Relaxed surfaces of BaLu2O4 (Pnma)

Miller indices refer to the conventional cell with roughly a = 10.3 Å, b = 3.4 Å, c = 11.9 Å. A slab's termination, or an adsorbate's site, needn't be the most stable one. Unless it was free, the lattice is the bulk crystal's, which may come from another functional.

A (001) slab (8 Ba, 16 Lu and 32 O atoms), relaxed in r2SCAN with the first 30 atoms held:
56
Lattice="3.3786 0 0 0 10.2993 0 0 0 38.8842" pbc="T T F"
O 0.845 10.098 13.089
O 0.845 4.948 13.865
O 2.534 2.155 14.624
Ba 0.845 7.687 14.671
Lu 0.845 0.745 15.144
Lu 2.534 4.345 15.173
O 2.534 9.578 15.579
O 2.534 6.318 16.246
O 0.845 3.982 16.673
O 0.845 0.721 17.34
Lu 0.845 5.955 17.746
Lu 2.534 9.554 17.775
Ba 2.534 2.613 18.248
O 0.845 8.144 18.295
O 2.534 5.351 19.054
O 2.534 0.201 19.83
O 0.845 2.995 20.589
Ba 2.534 7.762 20.636
Lu 0.845 0.805 21.138
Lu 2.534 4.404 21.109
O 0.845 5.871 21.544
O 0.845 9.131 22.211
O 2.534 1.168 22.638
O 2.534 4.428 23.305
Lu 0.845 5.895 23.74
Lu 2.534 9.494 23.711
Ba 0.845 2.537 24.213
O 2.534 7.305 24.261
O 0.845 10.098 25.019
O 0.845 4.948 25.795
O 2.534 10.283 8.138
Ba 2.534 7.9 8.708
O 0.845 2.982 8.988
Lu 0.845 0.789 9.163
Lu 2.534 4.244 9.327
O 0.845 5.84 9.431
O 0.845 9.013 10.323
O 2.534 1.129 10.803
O 2.534 4.45 11.391
Lu 0.845 5.917 11.803
Lu 2.534 9.499 11.796
Ba 0.845 2.489 12.273
O 2.534 7.264 12.347
O 2.534 2.114 26.538
Ba 0.845 7.639 26.611
Lu 0.845 0.767 27.081
Lu 2.534 4.349 27.088
O 2.534 9.6 27.493
O 2.534 6.279 28.081
O 0.845 3.863 28.561
O 0.845 0.69 29.453
Lu 2.534 9.393 29.557
Lu 0.845 5.939 29.721
O 0.845 8.132 29.896
Ba 2.534 2.75 30.176
O 2.534 5.134 30.746

A (100) slab (16 Ba, 32 Lu and 64 O atoms), relaxed in r2SCAN with the first 64 atoms held:
112
Lattice="6.7572 0 0 0 11.9301 0 0 0 36.474" pbc="T T F"
O 2.534 7.801 12.668
O 5.913 7.801 12.668
Ba 0.845 10.142 13.05
Ba 4.223 10.142 13.05
Ba 2.534 4.177 13.125
Ba 5.913 4.177 13.125
O 0.845 1.836 13.507
O 4.223 1.836 13.507
O 0.845 5.751 14.494
O 4.223 5.751 14.494
Lu 2.534 1.316 14.917
Lu 5.913 1.316 14.917
Lu 2.534 7.252 14.857
Lu 5.913 7.252 14.857
O 2.534 11.05 14.941
O 5.913 11.05 14.941
O 0.845 8.56 15.461
O 4.223 8.56 15.461
O 2.534 3.371 15.864
O 5.913 3.371 15.864
O 0.845 0.88 16.383
O 4.223 0.88 16.383
Lu 0.845 10.614 16.408
Lu 4.223 10.614 16.408
Lu 0.845 4.678 16.467
Lu 4.223 4.678 16.467
O 2.534 6.179 16.83
O 5.913 6.179 16.83
O 2.534 10.094 17.817
O 5.913 10.094 17.817
Ba 0.845 7.754 18.199
Ba 4.223 7.754 18.199
Ba 2.534 1.789 18.275
Ba 5.913 1.789 18.275
O 0.845 4.129 18.657
O 4.223 4.129 18.657
O 0.845 0.214 19.644
O 4.223 0.214 19.644
Lu 2.534 10.643 20.007
Lu 5.913 10.643 20.007
Lu 2.534 4.649 20.066
Lu 5.913 4.649 20.066
O 2.534 6.845 20.091
O 5.913 6.845 20.091
O 0.845 9.336 20.61
O 4.223 9.336 20.61
O 2.534 2.594 21.013
O 5.913 2.594 21.013
O 0.845 5.085 21.533
O 4.223 5.085 21.533
Lu 0.845 1.287 21.617
Lu 4.223 1.287 21.617
Lu 0.845 7.281 21.557
Lu 4.223 7.281 21.557
O 2.534 11.716 21.98
O 5.913 11.716 21.98
O 2.534 7.801 22.967
O 5.913 7.801 22.967
Ba 0.845 10.142 23.349
Ba 4.223 10.142 23.349
Ba 2.534 4.177 23.424
Ba 5.913 4.177 23.424
O 0.845 1.836 23.806
O 4.223 1.836 23.806
Ba 4.175 6.999 7.938
Ba 6.07 1.963 8.087
O 4.263 4.569 8.416
O 0.734 3.971 8.55
O 0.761 0.161 9.277
O 4.32 0.164 9.295
Lu 2.469 4.486 9.716
O 2.597 6.771 9.744
Lu 5.921 4.703 9.849
O 5.841 6.888 9.755
Lu 2.541 10.801 9.795
Lu 5.908 10.676 9.906
O 4.174 9.372 10.262
O 0.898 9.451 10.364
O 5.899 2.554 10.678
O 2.541 2.609 10.869
Lu 0.877 7.323 11.042
Lu 0.859 1.349 11.311
Lu 4.214 1.341 11.299
O 0.851 5.131 11.251
O 4.242 5.076 11.339
Lu 4.214 7.249 11.311
O 2.535 11.746 11.641
O 5.911 11.712 11.715
O 0.847 5.747 24.759
O 4.223 5.781 24.833
O 2.516 11.042 25.135
Lu 2.543 1.283 25.163
Lu 2.543 7.306 25.175
Lu 5.899 7.314 25.163
O 5.906 11.096 25.223
Lu 5.88 1.358 25.432
O 4.216 8.574 25.605
O 0.859 8.519 25.796
O 5.86 3.486 26.11
O 2.583 3.407 26.212
Lu 0.849 4.71 26.568
Lu 0.836 10.668 26.625
O 4.16 0.805 26.73
O 0.916 0.923 26.719
Lu 4.217 4.836 26.679
Lu 4.288 10.451 26.758
O 2.438 6.129 27.179
O 5.997 6.126 27.197
O 6.023 9.936 27.924
O 2.494 10.535 28.058
Ba 0.687 7.928 28.387
Ba 2.582 1.034 28.536
